Relaxed crystal structures

Sn5S2Br6 (C2/m), relaxed in r2SCAN+rVV10:
{"group": "C2/m", "cell": {"a": 13.469, "b": 4.192, "c": 13.819, "beta": 99.18}, "sites": [["Sn", "2a", 0, 0, 0], ["Sn", "4i", 0.1215, 0, 0.4639], ["Sn", "4i", 0.2168, 0, 0.7709], ["S", "4i", 0.2825, 0, 0.5994], ["Br", "4i", 0.1222, 0, 0.2001], ["Br", "4i", 0.3664, 0, 0.0578], ["Br", "4i", 0.4166, 0, 0.3443]]}

Sr3SnS4 (Pm-3m), relaxed in r2SCAN+rVV10:
{"group": "Pm-3m", "cell": {"a": 5.963}, "sites": [["Sn", "1a", 0, 0, 0], ["Sr", "3c", 0, 0.5, 0.5], ["S", "3d", 0.5, 0, 0], ["S", "1b", 0.5, 0.5, 0.5]]}

SrSn3S4 (R3m), relaxed in r2SCAN+rVV10:
{"group": "R3m", "cell": {"a": 8.168, "c": 10.997}, "sites": [["Sr", "3a", 0, 0, 0.02], ["Sn", "9b", 0.4901, 0.5099, 0.0037], ["S", "9b", 0.5099, 0.4901, 0.5362], ["S", "3a", 0, 0, 0.4759]]}

Tl4SnS3 (I4/mcm), relaxed in r2SCAN+rVV10:
{"group": "I4/mcm", "cell": {"a": 8.197, "c": 12.275}, "sites": [["Sn", "4c", 0, 0, 0], ["S", "4a", 0, 0, 0.25], ["S", "8h", 0.3322, 0.8322, 0], ["Tl", "16l", 0.1493, 0.6493, 0.1552]]}

Rb2SnBr4 (Cmce), relaxed in r2SCAN+rVV10:
{"group": "Cmce", "cell": {"a": 7.669, "b": 16.642, "c": 8.591}, "sites": [["Rb", "8f", 0, 0.1363, 0.4615], ["Sn", "4a", 0, 0, 0], ["Br", "8e", 0.25, 0.4727, 0.25], ["Br", "8f", 0, 0.1717, 0.0731]]}

PtSnS (Pca21), relaxed in r2SCAN+rVV10:
{"group": "Pca2_1", "cell": {"a": 6.142, "b": 6.15, "c": 6.12}, "sites": [["Pt", "4a", 0.9922, 0.2648, 0.01], ["Sn", "4a", 0.6168, 0.8668, 0.6233], ["S", "4a", 0.3803, 0.6276, 0.3884]]}
